Relaxed surfaces of Y4AsTe3 (Cmmm)

Miller indices refer to the conventional cell with roughly a = 8.6 Å, b = 12.0 Å, c = 4.2 Å. A slab's termination, or an adsorbate's site, needn't be the most stable one. Unless it was free, the lattice is the bulk crystal's, which may come from another functional.

A (010) slab with Te2Y2 beyond the crystal's formula (As2Te8Y10), relaxed in PBEsol:
20
Lattice="4.2001 0 0 0 8.5892 0 0 0 27.7448" pbc="T T F"
Te 0 2.129 7.556
Te 0 6.46 7.556
Y 2.1 4.295 8.129
Y 2.1 0 8.157
Y 0 2.368 10.71
Y 0 6.222 10.71
As 2.1 4.295 10.847
Te 2.1 0 11.071
Y 2.1 4.295 13.575
Te 0 2.147 13.872
Te 0 6.442 13.872
Y 2.1 0 14.17
Te 2.1 4.295 16.674
As 2.1 0 16.898
Y 0 1.927 17.034
Y 0 6.662 17.034
Y 2.1 0 19.616
Y 2.1 4.295 19.588
Te 0 2.165 20.189
Te 0 6.424 20.189

A (010) slab with Te4Y2 beyond the crystal's formula (As4Te16Y18), relaxed in PBEsol:
38
Lattice="8.4001 0 0 0 8.5892 0 0 0 27.7448" pbc="T T F"
Te 0.007 2.131 7.717
Te 4.193 2.131 7.717
Te 0.007 6.458 7.717
Te 4.193 6.458 7.717
Y 6.3 0 8.105
Y 2.1 4.295 8.12
Y 6.3 4.295 8.182
Y 0.026 2.345 10.795
Y 4.174 2.345 10.795
Y 0.026 6.244 10.795
Y 4.174 6.244 10.795
Te 2.1 0 10.861
As 2.1 4.295 10.855
As 6.3 4.295 10.933
Te 6.3 0 11.029
Y 2.1 4.295 13.621
Y 6.3 4.295 13.762
Te 0 2.147 13.872
Te 4.2 2.147 13.872
Te 0 6.442 13.872
Te 4.2 6.442 13.872
Y 2.1 0 13.983
Y 6.3 0 14.123
Te 2.1 4.295 16.716
As 2.1 0 16.811
As 6.3 0 16.89
Y 4.226 1.95 16.95
Y 8.375 1.95 16.95
Te 6.3 4.295 16.884
Y 4.226 6.64 16.95
Y 8.375 6.64 16.95
Y 2.1 0 19.563
Y 6.3 0 19.625
Y 2.1 4.295 19.64
Te 4.207 2.164 20.028
Te 8.393 2.164 20.028
Te 4.207 6.426 20.028
Te 8.393 6.426 20.028
